Relaxed structures: Be3ZnTe3S

The Be and Zn atoms of Be3ZnTe3S were arranged in different patterns on the sites that they share. All patterns used one cell of 16 atoms with 8 of these sites, and the atoms and the lattice relaxed.

Be3ZnTe3S (R3m), relaxed in HSE06 (VASP):
{"group": "R3m", "cell": {"a": 7.87, "c": 9.692}, "sites": [["Be", "9b", 0.0237, 0.5119, 0.9945], ["S", "3a", 0, 0, 0.2634], ["Te", "9b", 0.0138, 0.5069, 0.2451], ["Zn", "3a", 0, 0, 0.0178]]}

Be3ZnTe3S (R3m), Cm order with 50% unlike pairs, relaxed in HSE06 (VASP):
{"group": "R3m", "cell": {"a": 7.869, "c": 9.693}, "sites": [["Be", "9b", 0.1785, 0.357, 0.3389], ["S", "3a", 0, 0, 0.7366], ["Te", "9b", 0.1735, 0.3471, 0.0882], ["Zn", "3a", 0, 0, 0.9821]]}

Be3ZnTe3S (R3m), Cm order with 50% unlike pairs, relaxed in PBEsol (VASP):
{"group": "R3m", "cell": {"a": 7.829, "c": 9.631}, "sites": [["Be", "9b", 0.1789, 0.3577, 0.3391], ["S", "3a", 0, 0, 0.7374], ["Te", "9b", 0.1733, 0.3467, 0.0877], ["Zn", "3a", 0, 0, 0.9819]]}

Be3ZnTe3S (R3m), Cm order with 50% unlike pairs, relaxed in r2SCAN (VASP):
{"group": "R3m", "cell": {"a": 7.894, "c": 9.709}, "sites": [["Be", "9b", 0.1787, 0.3574, 0.8389], ["S", "3a", 0, 0, 0.2379], ["Te", "9b", 0.173, 0.3461, 0.5876], ["Zn", "3a", 0, 0, 0.4828]]}

Be3ZnTe3S (Ima2), relaxed in PBEsol (VASP):
{"group": "Ima2", "cell": {"a": 7.816, "b": 7.855, "c": 11.115}, "sites": [["Be", "4b", 0.25, 0.0166, 0.7413], ["Be", "8c", 0.0185, 0.2496, 0.5091], ["S", "4b", 0.25, 0.2358, 0.6188], ["Te", "4a", 0, 0, 0.3863], ["Te", "4a", 0, 0, 0.8756], ["Te", "4b", 0.25, 0.7401, 0.1205], ["Zn", "4b", 0.25, 0.0192, 0.2392]]}

Be3ZnTe3S (Ima2), relaxed in r2SCAN (VASP):
{"group": "Ima2", "cell": {"a": 7.881, "b": 7.92, "c": 11.204}, "sites": [["Be", "4b", 0.25, 0.5164, 0.7414], ["Be", "8c", 0.0184, 0.749, 0.5089], ["S", "4b", 0.25, 0.7368, 0.6192], ["Te", "4a", 0, 0, 0.3758], ["Te", "4a", 0, 0, 0.8858], ["Te", "4b", 0.25, 0.2399, 0.1206], ["Zn", "4b", 0.25, 0.5174, 0.2396]]}

Be3ZnTe3S (Imm2), Cm order with 42% unlike pairs, relaxed in PBEsol (VASP):
{"group": "Imm2", "cell": {"a": 7.831, "b": 7.844, "c": 11.118}, "sites": [["Be", "4c", 0.2312, 0.5, 0.2405], ["Be", "4c", 0.2321, 0.5, 0.742], ["Be", "4d", 0, 0.2673, 0.0087], ["S", "2b", 0, 0.5, 0.1241], ["S", "2b", 0, 0.5, 0.6398], ["Te", "2a", 0, 0, 0.1249], ["Te", "2a", 0, 0, 0.6351], ["Te", "8e", 0.2399, 0.2497, 0.8694], ["Zn", "4d", 0, 0.2685, 0.5081]]}

Be3ZnTe3S (Imm2), Cm order with 42% unlike pairs, relaxed in r2SCAN (VASP):
{"group": "Imm2", "cell": {"a": 7.896, "b": 7.909, "c": 11.209}, "sites": [["Be", "4c", 0.2316, 0.5, 0.2421], ["Be", "4c", 0.2322, 0.5, 0.7408], ["Be", "4d", 0, 0.2667, 0.5084], ["S", "2b", 0, 0.5, 0.1391], ["S", "2b", 0, 0.5, 0.6243], ["Te", "2a", 0, 0, 0.1346], ["Te", "2a", 0, 0, 0.625], ["Te", "8e", 0.2404, 0.2498, 0.3697], ["Zn", "4d", 0, 0.2676, 0.0078]]}
